Relaxed structures from a DFT study of O at the Σ13 (431)[-111] symmetric tilt grain boundary in fcc Cu

They can include metastable forms and reference structures, such as a clean host or a free molecule. Learned potentials proposed many of the starting structures, and made any amorphous part.

A slab (203 Cu and 1 O atoms), relaxed in r2SCAN with the first 30 atoms held:
204
Lattice="8.2576 5.2632 0 -2.0644 10.5264 0 0 0 36.46" pbc="T T F"
Cu -0.029 3.389 15.951
Cu 2.035 8.652 15.951
Cu 4.101 13.914 15.951
Cu 2.105 2.071 16.213
Cu 4.17 7.334 16.213
Cu 6.234 12.597 16.213
Cu 0.033 5.803 16.358
Cu 6.226 5.803 16.358
Cu 2.098 11.066 16.358
Cu -0.005 1.479 17.526
Cu 4.051 5.285 17.508
Cu 2.059 6.742 17.526
Cu -0.078 10.548 17.508
Cu 6.115 10.548 17.508
Cu 4.125 12.004 17.526
Cu 4.105 2.859 17.551
Cu 1.799 4.215 17.596
Cu -0.025 8.122 17.551
Cu 6.169 8.122 17.551
Cu 3.864 9.479 17.596
Cu 5.928 14.742 17.596
Cu 0.005 5.762 18.693
Cu 6.199 5.762 18.693
Cu 2.071 11.025 18.693
Cu 2.086 2.026 18.859
Cu 4.151 7.29 18.859
Cu 6.215 12.553 18.859
Cu -0.052 3.346 19.14
Cu 2.012 8.609 19.14
Cu 4.077 13.871 19.14
Cu 4.176 4.807 6.501
Cu 0.047 10.07 6.501
Cu 6.24 10.07 6.501
Cu 0.021 3.397 6.798
Cu 2.085 8.659 6.798
Cu 4.15 13.923 6.797
Cu 2.075 1.97 7.098
Cu 4.139 7.233 7.097
Cu 6.204 12.497 7.096
Cu 0.022 5.817 7.393
Cu 6.215 5.817 7.394
Cu 2.086 11.08 7.394
Cu 2.076 4.389 7.725
Cu 4.141 9.652 7.724
Cu 6.205 14.915 7.724
Cu 4.132 2.944 8.062
Cu 0.002 8.207 8.061
Cu 6.196 8.207 8.062
Cu 0.005 1.533 8.405
Cu 2.069 6.796 8.405
Cu 4.134 12.059 8.405
Cu 4.13 5.412 8.817
Cu 0.001 10.675 8.817
Cu 6.195 10.675 8.817
Cu 0.018 3.984 9.158
Cu 6.211 3.984 9.158
Cu 2.082 9.247 9.159
Cu 2.078 2.579 9.515
Cu 4.142 7.842 9.515
Cu 6.207 13.105 9.514
Cu 0.028 6.421 9.844
Cu 6.221 6.421 9.845
Cu 2.093 11.685 9.844
Cu 2.086 5.005 10.208
Cu 4.151 10.268 10.208
Cu 6.215 15.532 10.209
Cu 4.145 3.579 10.531
Cu 0.016 8.842 10.531
Cu 6.209 8.842 10.531
Cu 0.023 2.166 10.908
Cu 2.088 7.429 10.909
Cu 4.152 12.693 10.908
Cu 4.158 6.02 11.251
Cu 0.03 11.283 11.251
Cu 6.223 11.284 11.251
Cu 0.026 4.591 11.589
Cu 6.219 4.591 11.589
Cu 2.09 9.854 11.589
Cu 2.078 3.181 11.972
Cu 4.142 8.444 11.972
Cu 6.206 13.708 11.972
Cu 0.034 7.025 12.297
Cu 6.228 7.025 12.298
Cu 2.099 12.288 12.297
Cu 0.042 0.35 12.67
Cu 2.107 5.614 12.67
Cu 4.171 10.877 12.669
Cu 4.144 4.176 12.953
Cu 0.015 9.438 12.954
Cu 6.208 9.439 12.953
Cu 0.021 2.775 13.397
Cu 2.085 8.039 13.399
Cu 4.15 13.302 13.398
Cu 2.109 1.38 13.716
Cu 4.174 6.644 13.716
Cu 6.238 11.908 13.716
Cu 0.048 5.193 14.009
Cu 6.241 5.193 14.01
Cu 2.112 10.456 14.01
Cu 2.054 3.797 14.465
Cu 4.118 9.061 14.465
Cu 6.182 14.325 14.467
Cu 0.031 7.639 14.771
Cu 6.225 7.639 14.771
Cu 2.096 12.902 14.769
Cu 0.075 0.945 15.132
Cu 2.141 6.206 15.133
Cu 4.205 11.47 15.132
Cu 4.162 4.744 15.293
Cu 0.033 10.008 15.294
Cu 6.226 10.009 15.294
Cu 4.116 4.695 19.727
Cu -0.013 9.96 19.724
Cu 6.181 9.955 19.723
Cu 0.041 0.894 19.919
Cu 2.106 6.154 19.913
Cu 4.171 11.418 19.911
Cu 0.003 7.592 20.289
Cu 6.196 7.59 20.294
Cu 2.068 12.854 20.293
Cu 2.025 3.751 20.605
Cu 4.088 9.015 20.598
Cu 6.153 14.281 20.596
Cu 0.007 5.144 21.043
Cu 6.199 5.144 21.044
Cu 2.07 10.411 21.043
Cu 2.075 1.328 21.34
Cu 4.136 6.587 21.344
Cu 6.204 11.851 21.333
Cu -0.007 2.721 21.669
Cu 2.055 7.986 21.659
Cu 4.123 13.249 21.664
Cu 4.114 4.128 22.095
Cu -0.015 9.394 22.084
Cu 6.178 9.389 22.087
Cu 0.005 0.3 22.388
Cu 2.071 5.563 22.386
Cu 4.135 10.828 22.375
Cu -0.002 6.977 22.752
Cu 6.191 6.972 22.756
Cu 2.066 12.243 22.762
Cu 2.052 3.132 23.095
Cu 4.111 8.395 23.079
Cu 6.179 13.657 23.084
Cu -0.003 4.54 23.462
Cu 6.188 4.539 23.465
Cu 2.058 9.808 23.46
Cu 4.125 5.96 23.816
Cu -0.004 11.234 23.801
Cu 6.19 11.231 23.793
Cu -0.005 2.12 24.144
Cu 2.054 7.385 24.131
Cu 4.124 12.647 24.139
Cu 4.12 3.534 24.535
Cu -0.015 8.799 24.504
Cu 6.181 8.791 24.51
Cu 4.122 10.22 24.834
Cu 2.065 4.953 24.857
Cu 6.186 15.478 24.852
Cu -0.007 6.368 25.194
Cu 6.186 6.359 25.208
Cu 2.057 11.639 25.212
Cu 4.112 7.778 25.529
Cu 2.056 2.526 25.565
Cu 6.18 13.046 25.551
Cu -0.011 3.938 25.908
Cu 2.049 9.209 25.899
Cu 4.115 14.463 25.913
Cu 6.181 10.619 26.246
Cu 4.126 5.347 26.309
Cu -0.012 10.627 26.256
Cu -0.014 1.516 26.597
Cu 2.057 6.779 26.58
Cu 4.12 12.036 26.595
Cu -0.02 8.198 26.933
Cu 6.175 8.176 26.932
Cu 4.115 2.935 26.995
Cu 2.047 4.345 27.314
Cu 4.109 9.59 27.258
Cu 6.168 14.869 27.294
Cu -0.033 5.771 27.624
Cu 6.17 5.731 27.702
Cu 2.033 11.042 27.653
Cu 2.029 1.912 28.043
Cu 4.104 7.147 28.017
Cu 6.166 12.4 28.058
Cu 2.036 8.563 28.349
Cu -0.043 3.314 28.39
Cu 4.128 13.828 28.36
Cu -0.013 10.032 28.722
Cu 6.144 9.998 28.7
Cu 4.166 4.804 28.829
Cu -0.026 0.903 29.007
Cu 2.014 6.207 29.02
Cu 4.112 11.407 29.03
Cu 6.165 7.593 29.313
Cu -0.009 7.622 29.355
Cu 2.073 12.758 29.454
Cu 4.113 8.984 29.631
Cu 6.212 14.276 29.614
Cu 1.914 3.789 29.743
Cu -0.067 5.213 29.937
Cu 2.093 10.346 29.957
O 3.66 3.784 30.344

A slab (204 Cu and 1 O atoms), relaxed in r2SCAN with the first 30 atoms held:
205
Lattice="8.2576 5.2632 0 -2.0644 10.5264 0 0 0 36.46" pbc="T T F"
Cu -0.029 3.389 15.951
Cu 2.035 8.652 15.951
Cu 4.101 13.914 15.951
Cu 2.105 2.071 16.213
Cu 4.17 7.334 16.213
Cu 6.234 12.597 16.213
Cu 0.033 5.803 16.358
Cu 6.226 5.803 16.358
Cu 2.098 11.066 16.358
Cu -0.005 1.479 17.526
Cu 4.051 5.285 17.508
Cu 2.059 6.742 17.526
Cu -0.078 10.548 17.508
Cu 6.115 10.548 17.508
Cu 4.125 12.004 17.526
Cu 4.105 2.859 17.551
Cu 1.799 4.215 17.596
Cu -0.025 8.122 17.551
Cu 6.169 8.122 17.551
Cu 3.864 9.479 17.596
Cu 5.928 14.742 17.596
Cu 0.005 5.762 18.693
Cu 6.199 5.762 18.693
Cu 2.071 11.025 18.693
Cu 2.086 2.026 18.859
Cu 4.151 7.29 18.859
Cu 6.215 12.553 18.859
Cu -0.052 3.346 19.14
Cu 2.012 8.609 19.14
Cu 4.077 13.871 19.14
Cu 4.169 4.811 6.5
Cu 0.04 10.074 6.499
Cu 6.233 10.074 6.5
Cu 0.014 3.401 6.796
Cu 2.078 8.664 6.797
Cu 4.143 13.927 6.796
Cu 2.069 1.974 7.096
Cu 4.133 7.238 7.096
Cu 6.197 12.501 7.095
Cu 0.015 5.821 7.393
Cu 6.208 5.821 7.393
Cu 2.079 11.084 7.393
Cu 2.069 4.393 7.724
Cu 4.134 9.656 7.724
Cu 6.198 14.919 7.723
Cu 4.125 2.948 8.061
Cu -0.004 8.211 8.06
Cu 6.189 8.211 8.061
Cu -0.002 1.537 8.404
Cu 2.063 6.8 8.404
Cu 4.127 12.064 8.404
Cu 4.124 5.416 8.816
Cu -0.005 10.679 8.816
Cu 6.189 10.679 8.817
Cu 0.012 3.988 9.157
Cu 6.205 3.988 9.157
Cu 2.076 9.251 9.158
Cu 2.072 2.582 9.514
Cu 4.137 7.846 9.514
Cu 6.201 13.109 9.514
Cu 0.023 6.425 9.843
Cu 6.216 6.425 9.844
Cu 2.087 11.688 9.844
Cu 2.081 5.008 10.208
Cu 4.145 10.272 10.208
Cu 6.209 15.535 10.207
Cu 4.14 3.582 10.53
Cu 0.01 8.845 10.53
Cu 6.204 8.845 10.53
Cu 0.018 2.17 10.908
Cu 2.083 7.433 10.908
Cu 4.147 12.696 10.908
Cu 4.154 6.023 11.251
Cu 0.025 11.286 11.25
Cu 6.218 11.287 11.251
Cu 0.021 4.594 11.588
Cu 6.215 4.594 11.588
Cu 2.085 9.857 11.589
Cu 2.074 3.184 11.971
Cu 4.138 8.447 11.971
Cu 6.202 13.711 11.971
Cu 0.03 7.027 12.297
Cu 6.224 7.027 12.297
Cu 2.095 12.291 12.297
Cu 0.039 0.353 12.669
Cu 2.103 5.616 12.669
Cu 4.168 10.879 12.669
Cu 4.141 4.178 12.953
Cu 0.011 9.441 12.953
Cu 6.205 9.441 12.953
Cu 0.018 2.777 13.397
Cu 2.082 8.041 13.398
Cu 4.147 13.304 13.397
Cu 2.107 1.382 13.716
Cu 4.172 6.646 13.716
Cu 6.236 11.91 13.715
Cu 0.046 5.194 14.009
Cu 6.239 5.195 14.009
Cu 2.11 10.458 14.01
Cu 2.052 3.798 14.465
Cu 4.116 9.062 14.465
Cu 6.18 14.326 14.467
Cu 0.03 7.64 14.771
Cu 6.223 7.64 14.771
Cu 2.094 12.903 14.77
Cu 0.074 0.946 15.131
Cu 2.139 6.208 15.132
Cu 4.203 11.472 15.131
Cu 4.161 4.745 15.293
Cu 0.031 10.009 15.293
Cu 6.225 10.01 15.293
Cu 4.114 4.696 19.726
Cu -0.015 9.96 19.724
Cu 6.179 9.957 19.723
Cu 0.039 0.895 19.918
Cu 2.104 6.156 19.913
Cu 4.169 11.42 19.913
Cu 0.001 7.594 20.289
Cu 6.194 7.591 20.293
Cu 2.065 12.855 20.294
Cu 2.021 3.753 20.603
Cu 4.085 9.017 20.598
Cu 6.15 14.281 20.599
Cu 0.003 5.146 21.043
Cu 6.196 5.146 21.044
Cu 2.067 10.411 21.043
Cu 2.071 1.328 21.343
Cu 4.133 6.589 21.342
Cu 6.201 11.855 21.335
Cu -0.012 2.724 21.668
Cu 2.051 7.988 21.662
Cu 4.118 13.251 21.667
Cu 4.11 4.13 22.092
Cu -0.02 9.396 22.087
Cu 6.173 9.393 22.085
Cu 0.001 0.303 22.388
Cu 2.066 5.566 22.385
Cu 4.131 10.83 22.379
Cu -0.007 6.98 22.755
Cu 6.186 6.975 22.758
Cu 2.059 12.243 22.762
Cu 2.046 3.134 23.091
Cu 4.106 8.398 23.081
Cu 6.173 13.66 23.089
Cu -0.011 4.545 23.463
Cu 6.182 4.542 23.465
Cu 2.053 9.81 23.462
Cu 4.118 5.965 23.811
Cu -0.011 11.235 23.807
Cu 6.183 11.233 23.795
Cu -0.011 2.124 24.144
Cu 2.049 7.388 24.135
Cu 4.116 12.649 24.142
Cu 4.113 3.536 24.527
Cu -0.02 8.803 24.51
Cu 6.174 8.797 24.506
Cu 4.114 10.222 24.84
Cu 2.053 4.956 24.852
Cu 6.178 15.484 24.853
Cu -0.016 6.373 25.199
Cu 6.18 6.367 25.209
Cu 2.05 11.64 25.214
Cu 4.106 7.783 25.534
Cu 2.048 2.53 25.562
Cu 6.172 13.049 25.555
Cu -0.022 3.942 25.908
Cu 6.171 3.936 25.913
Cu 2.04 9.213 25.907
Cu 6.171 10.624 26.248
Cu 4.106 5.351 26.29
Cu -0.018 10.634 26.264
Cu -0.016 1.522 26.606
Cu 2.046 6.782 26.584
Cu 4.115 12.041 26.602
Cu -0.03 8.202 26.943
Cu 6.169 8.19 26.937
Cu 4.103 2.934 26.988
Cu 2.033 4.346 27.31
Cu 4.1 9.594 27.267
Cu 6.172 14.872 27.291
Cu -0.047 5.772 27.628
Cu 6.154 5.755 27.651
Cu 2.03 11.05 27.66
Cu 4.089 7.157 28.02
Cu 2.019 1.915 28.051
Cu 6.161 12.405 28.067
Cu -0.049 3.322 28.396
Cu 2.028 8.567 28.359
Cu 4.116 13.815 28.37
Cu -0.017 10.034 28.725
Cu 6.135 9.99 28.707
Cu 4.114 4.804 28.792
Cu 1.993 6.211 29.021
Cu 4.106 11.405 29.039
Cu -0.021 0.921 29.055
Cu -0.026 7.63 29.361
Cu 6.158 7.574 29.351
Cu 2.062 12.765 29.467
Cu 4.108 8.984 29.643
Cu 6.192 14.291 29.648
Cu 1.915 3.795 29.753
Cu -0.078 5.217 29.944
Cu 6.25 5.156 29.991
Cu 2.086 10.351 29.965
O 3.671 3.804 30.367

A slab (203 Cu and 1 O atoms), relaxed in r2SCAN with the first 30 atoms held:
204
Lattice="8.2576 5.2632 0 -2.0644 10.5264 0 0 0 36.46" pbc="T T F"
Cu -0.029 3.389 15.951
Cu 2.035 8.652 15.951
Cu 4.101 13.914 15.951
Cu 2.105 2.071 16.213
Cu 4.17 7.334 16.213
Cu 6.234 12.597 16.213
Cu 0.033 5.803 16.358
Cu 6.226 5.803 16.358
Cu 2.098 11.066 16.358
Cu -0.005 1.479 17.526
Cu 4.051 5.285 17.508
Cu 2.059 6.742 17.526
Cu -0.078 10.548 17.508
Cu 6.115 10.548 17.508
Cu 4.125 12.004 17.526
Cu 4.105 2.859 17.551
Cu 1.799 4.215 17.596
Cu -0.025 8.122 17.551
Cu 6.169 8.122 17.551
Cu 3.864 9.479 17.596
Cu 5.928 14.742 17.596
Cu 0.005 5.762 18.693
Cu 6.199 5.762 18.693
Cu 2.071 11.025 18.693
Cu 2.086 2.026 18.859
Cu 4.151 7.29 18.859
Cu 6.215 12.553 18.859
Cu -0.052 3.346 19.14
Cu 2.012 8.609 19.14
Cu 4.077 13.871 19.14
Cu 4.169 4.811 6.5
Cu 0.04 10.074 6.501
Cu 6.233 10.074 6.5
Cu 0.014 3.401 6.797
Cu 2.078 8.664 6.797
Cu 4.143 13.928 6.797
Cu 2.068 1.974 7.097
Cu 4.133 7.238 7.096
Cu 6.197 12.501 7.096
Cu 0.015 5.822 7.392
Cu 6.207 5.821 7.394
Cu 2.079 11.084 7.393
Cu 2.069 4.393 7.723
Cu 4.134 9.656 7.724
Cu 6.198 14.92 7.725
Cu 4.125 2.948 8.06
Cu -0.004 8.211 8.061
Cu 6.189 8.211 8.061
Cu -0.002 1.537 8.405
Cu 2.063 6.801 8.404
Cu 4.127 12.064 8.404
Cu 4.124 5.416 8.816
Cu -0.005 10.679 8.817
Cu 6.189 10.679 8.816
Cu 0.012 3.988 9.158
Cu 6.205 3.988 9.158
Cu 2.076 9.251 9.157
Cu 2.072 2.583 9.514
Cu 4.136 7.846 9.514
Cu 6.201 13.109 9.514
Cu 0.023 6.425 9.843
Cu 6.216 6.425 9.844
Cu 2.087 11.688 9.844
Cu 2.08 5.009 10.207
Cu 4.145 10.272 10.208
Cu 6.209 15.535 10.209
Cu 4.139 3.582 10.53
Cu 0.011 8.845 10.531
Cu 6.204 8.845 10.531
Cu 0.018 2.17 10.908
Cu 2.083 7.433 10.908
Cu 4.147 12.697 10.908
Cu 4.154 6.023 11.251
Cu 0.025 11.287 11.251
Cu 6.218 11.287 11.25
Cu 0.021 4.594 11.588
Cu 6.214 4.594 11.589
Cu 2.085 9.857 11.588
Cu 2.073 3.185 11.972
Cu 4.138 8.447 11.971
Cu 6.202 13.711 11.971
Cu 0.03 7.028 12.297
Cu 6.223 7.028 12.298
Cu 2.095 12.291 12.297
Cu 0.039 0.353 12.67
Cu 2.103 5.616 12.669
Cu 4.167 10.879 12.669
Cu 4.14 4.177 12.953
Cu 0.011 9.441 12.953
Cu 6.204 9.441 12.953
Cu 0.018 2.778 13.397
Cu 2.082 8.041 13.398
Cu 4.147 13.304 13.399
Cu 2.107 1.383 13.715
Cu 4.171 6.646 13.715
Cu 6.236 11.909 13.716
Cu 0.046 5.195 14.009
Cu 6.239 5.194 14.009
Cu 2.11 10.458 14.009
Cu 2.052 3.799 14.466
Cu 4.116 9.062 14.466
Cu 6.181 14.326 14.466
Cu 0.03 7.64 14.771
Cu 6.224 7.64 14.771
Cu 2.094 12.904 14.771
Cu 0.075 0.945 15.132
Cu 2.139 6.209 15.132
Cu 4.203 11.472 15.131
Cu 4.161 4.746 15.293
Cu 0.032 10.01 15.294
Cu 6.226 10.009 15.293
Cu 4.116 4.698 19.724
Cu -0.015 9.954 19.722
Cu 6.178 9.956 19.727
Cu 0.038 0.892 19.915
Cu 2.106 6.157 19.913
Cu 4.167 11.42 19.917
Cu 0.001 7.589 20.294
Cu 6.194 7.59 20.298
Cu 2.066 12.858 20.291
Cu 2.02 3.755 20.597
Cu 4.087 9.017 20.604
Cu 6.149 14.277 20.599
Cu 0.001 5.142 21.044
Cu 6.198 5.149 21.047
Cu 2.066 10.409 21.042
Cu 2.071 1.327 21.328
Cu 4.137 6.592 21.341
Cu 6.2 11.85 21.34
Cu -0.014 2.72 21.667
Cu 2.053 7.988 21.664
Cu 4.12 13.253 21.665
Cu 4.112 4.136 22.086
Cu -0.023 9.39 22.087
Cu 6.174 9.389 22.098
Cu 0.002 0.3 22.384
Cu 2.067 5.566 22.381
Cu 4.131 10.83 22.385
Cu -0.006 6.972 22.759
Cu 6.188 6.976 22.777
Cu 2.061 12.244 22.751
Cu 2.043 3.136 23.072
Cu 4.11 8.396 23.089
Cu 6.172 13.654 23.09
Cu -0.011 4.54 23.465
Cu 6.186 4.547 23.467
Cu 2.051 9.807 23.46
Cu 4.127 5.974 23.808
Cu -0.009 11.236 23.782
Cu 6.183 11.223 23.81
Cu -0.019 2.117 24.149
Cu 2.053 7.387 24.134
Cu 4.115 12.649 24.145
Cu 4.115 3.545 24.503
Cu -0.019 8.795 24.509
Cu 6.171 8.787 24.544
Cu 2.062 4.968 24.84
Cu 4.115 10.212 24.843
Cu 6.185 15.482 24.843
Cu -0.014 6.373 25.21
Cu 2.047 11.636 25.196
Cu 6.188 6.355 25.262
Cu 2.04 2.54 25.516
Cu 4.106 7.781 25.554
Cu 6.173 13.037 25.56
Cu -0.034 3.949 25.904
Cu 2.041 9.2 25.904
Cu 4.119 14.466 25.919
Cu -0.018 10.636 26.23
Cu 4.139 5.368 26.281
Cu 6.167 10.624 26.284
Cu -0.018 1.522 26.621
Cu 2.046 6.789 26.599
Cu 4.12 12.016 26.592
Cu 4.102 2.932 26.917
Cu -0.032 8.209 26.949
Cu 6.148 8.152 27.003
Cu 2.024 4.376 27.261
Cu 4.098 9.586 27.286
Cu 6.183 14.87 27.256
Cu -0.071 5.818 27.648
Cu 2.031 11.011 27.629
Cu 6.174 5.673 27.798
Cu 2.076 1.943 27.957
Cu 4.081 7.133 28.054
Cu 6.118 12.47 28.127
Cu -0.067 3.395 28.34
Cu 4.01 13.768 28.337
Cu 2.005 8.553 28.388
Cu 4.028 4.704 28.707
Cu -0.039 10.038 28.704
Cu 6.133 9.991 28.748
Cu 0.217 1.137 29.12
Cu 2.002 6.182 29.06
Cu 4.08 11.418 29.058
Cu -0.112 7.672 29.381
Cu 1.984 12.807 29.355
Cu 6.167 7.548 29.461
Cu 1.973 3.731 29.632
Cu 4.1 8.986 29.646
Cu 5.939 14.553 29.613
O 6.852 5.706 29.766
Cu -0.037 5.214 29.962
Cu 2.06 10.386 29.957

A slab (204 Cu and 1 O atoms), relaxed in r2SCAN with the first 30 atoms held:
205
Lattice="8.2576 5.2632 0 -2.0644 10.5264 0 0 0 36.46" pbc="T T F"
Cu -0.029 3.389 15.951
Cu 2.035 8.652 15.951
Cu 4.101 13.914 15.951
Cu 2.105 2.071 16.213
Cu 4.17 7.334 16.213
Cu 6.234 12.597 16.213
Cu 0.033 5.803 16.358
Cu 6.226 5.803 16.358
Cu 2.098 11.066 16.358
Cu -0.005 1.479 17.526
Cu 4.051 5.285 17.508
Cu 2.059 6.742 17.526
Cu -0.078 10.548 17.508
Cu 6.115 10.548 17.508
Cu 4.125 12.004 17.526
Cu 4.105 2.859 17.551
Cu 1.799 4.215 17.596
Cu -0.025 8.122 17.551
Cu 6.169 8.122 17.551
Cu 3.864 9.479 17.596
Cu 5.928 14.742 17.596
Cu 0.005 5.762 18.693
Cu 6.199 5.762 18.693
Cu 2.071 11.025 18.693
Cu 2.086 2.026 18.859
Cu 4.151 7.29 18.859
Cu 6.215 12.553 18.859
Cu -0.052 3.346 19.14
Cu 2.012 8.609 19.14
Cu 4.077 13.871 19.14
O 0.907 11.409 5.835
Cu 4.176 4.817 6.511
Cu -0.003 9.93 6.452
Cu 6.227 10.092 6.508
Cu 0.002 3.435 6.811
Cu 2.091 8.582 6.815
Cu 4.151 13.926 6.803
Cu 2.068 2.058 6.969
Cu 4.148 7.227 7.114
Cu 6.221 12.522 7.092
Cu 2.164 11.112 7.244
Cu 0.023 5.836 7.4
Cu 6.22 5.813 7.411
Cu 2.069 4.407 7.745
Cu 4.139 9.646 7.738
Cu 6.201 14.903 7.753
Cu 4.144 2.969 8.094
Cu -0.004 8.196 8.096
Cu 6.193 8.212 8.067
Cu 0.021 1.547 8.399
Cu 2.07 6.791 8.437
Cu 4.149 12.052 8.403
Cu 4.134 5.409 8.832
Cu 0.007 10.674 8.795
Cu 6.206 10.682 8.819
Cu 2.081 9.272 9.135
Cu 0.02 3.988 9.166
Cu 6.212 3.976 9.168
Cu 2.075 2.57 9.472
Cu 4.144 7.843 9.524
Cu 6.204 13.096 9.537
Cu 6.23 6.425 9.845
Cu 2.1 11.676 9.799
Cu 0.031 6.413 9.865
Cu 2.088 5.005 10.226
Cu 4.155 10.267 10.213
Cu 6.22 15.538 10.205
Cu 4.14 3.569 10.541
Cu 0.023 8.845 10.534
Cu 6.212 8.846 10.533
Cu 0.029 2.171 10.909
Cu 2.09 7.441 10.911
Cu 4.149 12.691 10.915
Cu 0.039 11.287 11.231
Cu 4.163 6.02 11.255
Cu 6.22 11.282 11.26
Cu 0.025 4.586 11.599
Cu 6.22 4.591 11.589
Cu 2.093 9.859 11.581
Cu 2.077 3.178 11.961
Cu 4.143 8.445 11.976
Cu 6.208 13.714 11.977
Cu 0.033 7.028 12.304
Cu 6.231 7.027 12.297
Cu 2.1 12.283 12.287
Cu 0.047 0.355 12.666
Cu 2.107 5.617 12.673
Cu 4.171 10.878 12.672
Cu 4.143 4.174 12.956
Cu 0.019 9.444 12.953
Cu 6.208 9.438 12.959
Cu 0.023 2.776 13.403
Cu 2.085 8.041 13.398
Cu 4.149 13.302 13.401
Cu 2.111 1.383 13.709
Cu 4.175 6.644 13.716
Cu 6.238 11.91 13.719
Cu 0.049 5.195 14.012
Cu 6.243 5.194 14.008
Cu 2.114 10.458 14.007
Cu 2.054 3.799 14.464
Cu 4.118 9.062 14.468
Cu 6.184 14.327 14.469
Cu 0.032 7.643 14.777
Cu 6.225 7.639 14.772
Cu 2.095 12.901 14.768
Cu 0.077 0.945 15.133
Cu 2.141 6.208 15.136
Cu 4.205 11.471 15.135
Cu 4.162 4.745 15.294
Cu 0.035 10.014 15.293
Cu 6.227 10.009 15.296
Cu 4.115 4.691 19.723
Cu -0.014 9.954 19.723
Cu 6.179 9.955 19.724
Cu 0.041 0.89 19.913
Cu 2.106 6.153 19.913
Cu 4.17 11.416 19.914
Cu 0.004 7.589 20.293
Cu 6.197 7.589 20.292
Cu 2.068 12.851 20.293
Cu 2.023 3.749 20.602
Cu 4.088 9.012 20.603
Cu 6.152 14.276 20.602
Cu 0.006 5.141 21.044
Cu 6.199 5.141 21.044
Cu 2.071 10.404 21.044
Cu 4.139 6.584 21.338
Cu 0.011 11.847 21.338
Cu 6.204 11.848 21.338
Cu -0.006 2.717 21.667
Cu 2.058 7.981 21.667
Cu 4.122 13.244 21.667
Cu 4.114 4.123 22.088
Cu -0.015 9.387 22.089
Cu 6.179 9.386 22.088
Cu 0.008 0.294 22.384
Cu 2.072 5.558 22.384
Cu 4.137 10.821 22.384
Cu 0.002 6.97 22.758
Cu 6.195 6.969 22.757
Cu 2.067 12.233 22.758
Cu 2.052 3.124 23.089
Cu 4.117 8.388 23.089
Cu 6.181 13.651 23.088
Cu -0.004 4.535 23.464
Cu 6.189 4.535 23.464
Cu 2.06 9.798 23.463
Cu 4.127 5.961 23.8
Cu -0.001 11.224 23.8
Cu 6.192 11.224 23.8
Cu -0.003 2.113 24.142
Cu 2.062 7.376 24.142
Cu 4.126 12.64 24.142
Cu 4.12 3.525 24.514
Cu -0.009 8.788 24.514
Cu 6.184 8.788 24.514
Cu 2.06 4.946 24.848
Cu 4.124 10.21 24.847
Cu 6.189 15.473 24.847
Cu -0.003 6.361 25.208
Cu 6.19 6.361 25.207
Cu 2.061 11.624 25.207
Cu 2.055 2.512 25.556
Cu 4.12 7.775 25.555
Cu 6.184 13.038 25.555
Cu -0.01 3.929 25.913
Cu 2.054 9.192 25.913
Cu 4.119 14.455 25.913
Cu 4.119 5.352 26.256
Cu -0.01 10.615 26.256
Cu 6.184 10.615 26.256
Cu -0.003 1.508 26.604
Cu 2.062 6.771 26.604
Cu 4.126 12.034 26.604
Cu 4.115 2.922 26.951
Cu -0.014 8.185 26.951
Cu 6.179 8.186 26.951
Cu 2.053 4.332 27.289
Cu 4.118 9.595 27.288
Cu 6.182 14.858 27.288
Cu -0.027 5.754 27.64
Cu 6.166 5.755 27.64
Cu 2.037 11.018 27.64
Cu 2.041 1.878 28.055
Cu 4.105 7.142 28.056
Cu 6.169 12.405 28.055
Cu -0.025 3.29 28.391
Cu 2.04 8.554 28.391
Cu 4.104 13.817 28.391
Cu 4.112 4.734 28.734
Cu -0.017 9.998 28.734
Cu 6.177 9.998 28.735
Cu -0.008 0.899 29.056
Cu 2.056 6.162 29.056
Cu 4.12 11.425 29.056
Cu -0.016 7.577 29.363
Cu 6.178 7.578 29.363
Cu 2.048 12.84 29.362
Cu 2.055 3.744 29.654
Cu 4.12 9.008 29.654
Cu 6.184 14.271 29.653
Cu 0.019 5.149 29.958
Cu 6.212 5.15 29.957
Cu 2.084 10.413 29.957
